Relaxed structures from a DFT study of a stack of amorphous SiO2 on amorphous InGaZnO4

They can include metastable forms and reference structures, such as a clean host or a free molecule. Learned potentials proposed many of the starting structures, and made any amorphous part.

A periodic cell (Ga20In20O150Si35Zn20), relaxed in r2SCAN:
245
Lattice="11 0 0 0 11 0 0 0 26.3236" pbc="T T T"
Si 9.325 10.086 0.11
O 4.764 10.3 0.054
O 7.632 9.973 0.178
O 9.77 0.558 0.449
O 6.729 1.897 0.409
O 1.554 7.482 0.519
Zn 8.847 2.156 0.621
O 4.65 3.755 0.572
Zn 0.456 5.788 0.594
Ga 6.289 0.161 0.734
O 2.171 2.515 0.731
O 2.115 10.441 0.813
In 5.412 5.802 0.932
O 9.55 6.031 0.995
O 6.65 7.475 1.156
O 10.007 9.041 1.177
In 8.64 7.576 1.91
Ga 0.926 8.722 1.909
Zn 3.005 3.887 1.984
In 1.904 1.012 2.201
O 9.046 3.243 2.196
O 1.067 4.739 2.201
O 6.065 10.784 2.496
O 4.312 5.409 2.682
Zn 4.63 9.379 2.712
O 2.72 8.46 2.835
Ga 10.693 3.621 2.873
O 10.963 7.48 3.09
O 0.742 10.251 3.139
O 6.007 2.847 3.168
O 0.45 2.02 3.325
O 3.52 10.934 3.329
O 3.144 2.542 3.446
Zn 7.865 2.494 3.491
O 8.169 8.551 3.683
Ga 5.564 4.516 3.791
Zn 3.672 6.996 3.751
O 7.026 5.634 3.918
Zn 0.807 5.913 3.914
Zn 7.413 10.292 3.874
In 5.043 1.209 4.013
O 8.563 0.831 4.241
Ga 2.254 9.848 4.156
O 5.145 8.22 4.264
O 10.369 4.534 4.511
In 10.649 0.615 4.662
In 9.968 8.183 4.797
O 2.428 6.139 4.938
Zn 6.84 7.407 4.884
Ga 2.567 2.217 5.177
O 6.168 10.888 5.285
O 1.761 0.566 5.395
In 8.407 4.944 5.389
O 4.777 4.588 5.455
O 7.298 3.153 5.578
O 2.661 9.012 5.708
O 10.585 9.845 5.771
O 4.269 1.896 5.919
O 8.602 6.963 5.862
Zn 5.038 9.314 5.976
O 0.203 7.002 6.104
O 10.119 1.866 6.314
O 1.876 3.566 6.278
Zn 10.88 3.66 6.34
Ga 3.167 4.987 6.29
In 7.934 1.241 6.366
Ga 1.904 7.531 6.518
Ga 5.644 3.509 6.739
O 6.222 7.939 6.945
O 9.458 4.774 7.294
In 2.005 10.491 7.254
O 3.03 6.396 7.447
Ga 10.012 6.626 7.509
O 8.177 10.502 7.477
O 6.146 1.83 7.615
Zn 10.047 9.828 7.647
O 4.253 10.146 7.575
Ga 4.517 0.967 7.666
O 6.605 4.913 7.657
O 4.014 3.909 7.904
Ga 7.524 8.828 7.89
O 2.754 1.269 8.201
O 1.577 8.621 8.176
Zn 10.372 1.663 8.346
O 9.224 8.122 8.29
Zn 5.668 6.604 8.366
O 0.328 -0.001 8.464
O 8.501 2.222 8.455
Ga 2.404 3.04 8.45
Ga 7.971 4.029 8.603
O 0.566 3.254 8.746
O 0.369 6.156 8.779
Ga 6.834 1.464 9.411
In 2.289 6.965 9.403
O 4.358 7.627 9.492
O 6.847 9.081 9.602
O 5.043 0.711 9.687
Ga 10.78 4.676 9.662
In 4.766 9.609 9.742
Zn 4.848 4.109 9.843
O 6.633 3.297 9.925
O 8.946 4.907 9.928
Zn 0.933 9.65 9.98
O 3.137 3.041 10.246
O 6.274 6.09 10.426
O 3.477 5.562 10.582
O 2.848 10.119 10.735
O 10.316 10.329 10.845
O 7.68 0.693 10.856
In 8.369 9.619 10.899
In 3.15 1.127 10.964
O 1.387 8.007 11.088
Ga 7.924 5.846 11.216
O 0.536 4.975 11.325
Ga 4.775 6.731 11.319
O 9.77 2.526 11.409
Zn 2.365 4.269 11.531
O 8.961 7.301 11.657
Ga 10.574 0.901 11.808
In 7.739 2.664 11.808
O 1.274 1.601 11.95
O 4.76 8.501 12.038
O 5.71 2.509 12.347
In 0.14 6.91 12.345
Zn 10.569 3.84 12.611
O 7.611 4.647 12.585
In 2.695 8.937 12.723
O 7.575 9.473 12.822
O 3.603 1.108 13.048
O 4.568 5.721 13.076
O 9.924 0.064 13.392
O 2.187 6.869 13.389
Si 5.106 1.536 13.532
O 2.452 4.17 13.46
Zn 8.509 7.894 13.548
Ga 5.755 9.198 13.523
O 10.235 5.505 13.643
O 5.929 0.132 13.651
Zn 7.908 0.211 13.692
O 10.404 8.398 13.683
O 1.367 10.172 13.75
In 5.956 4.22 13.894
Si 3.114 5.625 13.895
In 1.896 2.026 13.977
O 8.211 2.104 13.999
O 10.853 2.688 14.139
Si 10.83 9.896 14.13
O 6.638 7.753 14.395
O 4.075 9.216 14.505
O 5.095 2.532 14.779
Si 9.457 2.55 14.966
Si 9.753 5.456 15.186
O 8.649 6.652 15.406
O 9.079 4.03 15.525
O 6.353 5.298 15.536
O 3.418 5.648 15.485
Si 6.995 6.732 15.619
O 10.358 10.035 15.691
O 2.11 2.026 15.956
O 0.03 5.683 16.134
Si 4.048 9.694 16.073
O 9.708 1.552 16.21
O 5.374 10.595 16.271
O 2.735 10.523 16.494
O 7.89 10.76 16.474
Si 9.495 0.01 16.645
Si 3.589 5.118 17.012
O 6.644 7.41 17.041
Si 2.467 1.011 17.125
O 4.397 3.743 17.064
O 4.209 8.462 17.093
Si 6.504 0.185 17.241
O 6.313 1.785 17.389
O 2.09 4.946 17.629
Si 0.574 5.508 17.632
Si 4.962 2.526 17.933
Si 5.252 7.504 17.871
O 3.786 1.417 17.998
O 4.447 6.114 17.968
O 1.262 0.949 18.203
O 9.926 10.762 18.174
O 0.559 6.995 18.282
O 10.589 4.543 18.492
O 6.45 10.538 18.727
Si 10.92 0.712 19.038
O 10.069 2.068 19.292
O 5.726 8.079 19.322
O 5.356 3.085 19.412
O 2.595 8.103 19.605
Si 1.147 7.38 19.722
Si 10.342 3.577 19.765
Si 5.857 9.605 19.898
O 4.331 9.964 20.333
O 0.288 0.032 20.448
O 3.125 4.013 20.427
O 0.157 8.398 20.498
O 1.335 6.028 20.576
O 0.659 3.512 20.689
Si 4.707 3.847 20.662
O 9.119 4.119 20.705
O 5.272 5.357 20.863
Si 3.326 8.821 20.868
Si 1.779 4.574 21.093
Si 0.605 9.726 21.327
O 6.718 9.768 21.25
O 4.052 7.655 21.747
O 2.173 9.572 21.717
O 4.962 3.008 22.021
Si 5.022 6.402 22.072
Si 8.826 3.962 22.289
O 6.488 6.957 22.423
O 7.541 3.027 22.538
O 1.935 4.711 22.69
O 10.818 9.83 22.712
Si 6.743 10.357 22.779
O 6.066 0.826 22.869
O 8.906 8.036 22.858
Si 6.105 2.425 22.996
O 10.16 3.416 23.017
O 8.542 5.404 23.041
O 8.322 10.6 23.102
Si 7.856 6.88 23.235
O 4.386 5.561 23.334
Si 9.432 9.478 23.416
O 6.079 9.357 23.838
Si 2.933 5.059 23.896
O 5.775 2.88 24.52
Si 10.576 3.431 24.588
O 2.371 6.347 24.721
O 0.749 2.347 24.827
O 2.98 3.698 24.791
O 7.576 6.925 24.842
O 9.707 9.434 24.999
O 3.004 0.925 25.129
O 2.84 9.085 25.08
O 10.913 4.924 25.179
O 9.144 3.162 25.342
Si 2.259 2.371 25.436
In 8.711 5.264 25.635
In 6.185 8.458 25.647
Si 2.757 7.573 25.711
Si 3.162 10.476 25.898
Si 5.952 3.212 26.093
O 4.31 7.279 26.194
O 6.883 4.55 26.314

A periodic cell (Ga20In20O150Si35Zn20), relaxed in HSE06:
245
Lattice="11 0 0 0 11 0 0 0 26.3236" pbc="T T T"
O 4.769 10.325 -0.002
Si 9.313 10.082 0.089
O 7.623 9.969 0.174
O 9.754 0.555 0.4
O 6.716 1.901 0.41
O 1.556 7.499 0.523
Zn 8.845 2.158 0.586
O 4.648 3.765 0.558
Zn 0.434 5.811 0.593
Ga 6.276 0.161 0.717
O 2.172 2.509 0.721
O 2.152 10.463 0.813
In 5.393 5.804 0.916
O 9.527 6.057 0.991
O 6.647 7.46 1.113
O 9.995 9.051 1.165
In 8.616 7.609 1.871
Ga 0.93 8.72 1.922
Zn 2.995 3.88 1.98
In 1.909 1.012 2.197
O 9.05 3.225 2.178
O 1.046 4.736 2.192
O 6.044 10.779 2.476
O 4.318 5.41 2.675
Zn 4.612 9.388 2.742
O 2.719 8.468 2.848
Ga 10.687 3.609 2.865
O 10.973 7.487 3.091
O 0.748 10.257 3.118
O 5.988 2.836 3.194
O 0.436 2.003 3.304
O 3.119 2.535 3.441
O 3.508 10.94 3.356
Zn 7.853 2.496 3.465
O 8.162 8.555 3.651
Ga 5.546 4.507 3.8
Zn 3.66 6.993 3.759
O 7.01 5.609 3.926
Zn 0.8 5.905 3.905
Zn 7.409 10.305 3.853
In 5.033 1.201 4.021
O 8.55 0.846 4.239
Ga 2.233 9.856 4.165
O 5.138 8.213 4.277
O 10.355 4.523 4.499
In 10.632 0.622 4.649
In 9.949 8.168 4.775
O 2.414 6.136 4.943
Zn 6.839 7.398 4.854
Ga 2.552 2.202 5.173
O 6.163 10.889 5.269
O 1.73 0.559 5.396
In 8.409 4.945 5.376
O 4.755 4.576 5.462
O 7.293 3.171 5.596
O 2.62 9.015 5.715
O 10.541 9.844 5.715
O 8.588 6.958 5.821
O 4.247 1.877 5.904
Zn 5.06 9.316 5.985
O 0.185 7.02 6.106
O 10.104 1.865 6.305
O 1.862 3.56 6.255
Zn 10.867 3.658 6.334
Ga 3.144 4.977 6.294
In 7.927 1.26 6.359
Ga 1.887 7.529 6.525
Ga 5.643 3.529 6.746
O 6.232 7.956 6.971
O 9.446 4.793 7.284
In 1.994 10.488 7.256
O 2.988 6.379 7.454
Ga 10.012 6.629 7.51
O 8.173 10.522 7.455
Ga 4.496 0.976 7.647
O 6.122 1.842 7.605
Zn 10.038 9.831 7.594
O 4.244 10.155 7.567
O 6.584 4.914 7.685
O 3.986 3.89 7.902
Ga 7.527 8.859 7.897
O 2.735 1.263 8.173
O 1.585 8.624 8.188
Zn 10.356 1.659 8.338
O 9.216 8.13 8.256
O 8.479 2.233 8.444
Zn 5.703 6.632 8.399
O 0.309 10.984 8.448
Ga 2.387 3.02 8.462
Ga 7.962 4.033 8.602
O 0.555 3.259 8.74
O 0.361 6.166 8.788
Ga 6.798 1.492 9.4
In 2.292 6.971 9.406
O 4.353 7.642 9.505
O 6.845 9.13 9.602
O 5.021 0.718 9.675
Ga 10.782 4.682 9.662
In 4.747 9.624 9.712
Zn 4.821 4.087 9.826
O 6.617 3.309 9.93
O 8.948 4.888 9.928
Zn 0.918 9.644 9.991
O 3.112 3.016 10.254
O 6.302 6.142 10.435
O 3.497 5.559 10.571
O 2.856 10.123 10.748
O 7.659 0.728 10.829
In 8.341 9.703 10.901
O 10.302 10.348 10.857
In 3.157 1.12 11.01
O 1.39 7.993 11.099
Ga 7.938 5.835 11.22
O 0.535 4.967 11.326
Ga 4.785 6.734 11.319
O 9.775 2.499 11.447
Zn 2.371 4.284 11.528
O 8.99 7.261 11.68
In 7.747 2.652 11.812
Ga 10.593 0.89 11.861
O 1.291 1.578 11.999
O 4.751 8.482 12.068
O 5.734 2.495 12.357
In 0.135 6.901 12.353
Zn 10.573 3.831 12.623
O 7.61 4.626 12.574
In 2.701 8.908 12.733
O 7.575 9.483 12.811
O 3.623 1.135 13.075
O 4.578 5.706 13.075
O 9.939 0.033 13.425
O 2.203 6.853 13.388
Si 5.134 1.539 13.548
O 2.47 4.167 13.459
Zn 8.516 7.898 13.531
Ga 5.76 9.193 13.531
O 5.94 0.13 13.673
O 10.256 5.489 13.66
O 10.408 8.375 13.705
Zn 7.92 0.195 13.762
O 1.377 10.116 13.764
In 5.976 4.225 13.892
Si 3.132 5.618 13.898
In 1.924 2.06 14.002
O 8.244 2.09 14.009
O 10.875 2.679 14.153
Si 10.845 9.864 14.156
O 6.679 7.775 14.417
O 4.095 9.217 14.521
O 5.138 2.545 14.782
Si 9.483 2.538 14.979
Si 9.772 5.443 15.199
O 8.671 6.634 15.42
O 9.105 4.015 15.54
O 6.367 5.314 15.518
O 3.431 5.636 15.486
Si 7.026 6.733 15.627
O 10.368 10.012 15.715
O 2.122 1.996 15.973
O 0.046 5.678 16.145
Si 4.073 9.689 16.086
O 9.736 1.535 16.215
O 5.391 10.598 16.29
O 2.761 10.506 16.519
O 7.904 10.773 16.482
Si 9.512 0 16.659
Si 3.604 5.119 17.015
Si 2.482 0.99 17.144
O 4.399 3.739 17.075
O 6.676 7.395 17.054
O 4.247 8.454 17.095
Si 6.518 0.189 17.256
O 6.317 1.786 17.413
O 2.107 4.964 17.634
Si 0.588 5.511 17.641
Si 4.964 2.525 17.947
Si 5.283 7.496 17.874
O 3.794 1.414 18.013
O 4.471 6.112 17.961
O 1.28 0.916 18.221
O 9.936 10.755 18.187
O 0.559 6.996 18.29
O 10.609 4.54 18.495
O 6.472 10.534 18.734
Si 10.934 0.701 19.049
O 10.097 2.064 19.285
O 5.749 8.077 19.321
O 5.348 3.087 19.423
O 2.594 8.109 19.602
Si 1.153 7.381 19.725
Si 10.351 3.572 19.761
Si 5.87 9.601 19.897
O 4.343 9.955 20.323
O 0.283 0.026 20.464
O 3.12 3.996 20.46
O 0.168 8.394 20.507
O 1.352 6.027 20.569
O 0.654 3.52 20.701
Si 4.702 3.84 20.676
O 9.113 4.098 20.685
O 5.259 5.351 20.87
Si 3.331 8.824 20.859
Si 1.775 4.577 21.104
O 6.724 9.774 21.246
Si 0.615 9.721 21.334
O 4.05 7.657 21.737
O 2.185 9.58 21.709
O 4.973 2.999 22.027
Si 5.011 6.403 22.069
Si 8.823 3.962 22.269
O 6.474 6.955 22.422
O 7.547 3.023 22.532
O 1.914 4.734 22.698
O 10.835 9.808 22.723
O 8.899 8.034 22.834
Si 6.763 10.36 22.771
O 6.085 0.824 22.877
Si 6.118 2.421 22.997
O 10.155 3.43 23.007
O 8.536 5.409 22.991
O 8.343 10.6 23.078
Si 7.854 6.876 23.208
O 4.365 5.571 23.329
Si 9.435 9.466 23.401
O 6.111 9.357 23.83
Si 2.918 5.072 23.899
O 5.788 2.881 24.518
Si 10.563 3.462 24.577
O 2.365 6.357 24.733
O 0.732 2.38 24.832
O 2.965 3.709 24.787
O 7.584 6.914 24.815
O 9.683 9.411 24.986
O 2.977 0.936 25.102
O 2.83 9.097 25.076
O 10.884 4.952 25.171
O 9.133 3.194 25.329
Si 2.244 2.38 25.427
In 8.697 5.278 25.642
In 6.19 8.453 25.623
Si 2.753 7.59 25.711
Si 3.164 10.495 25.878
Si 5.951 3.218 26.089
O 4.305 7.291 26.187
O 6.873 4.558 26.314
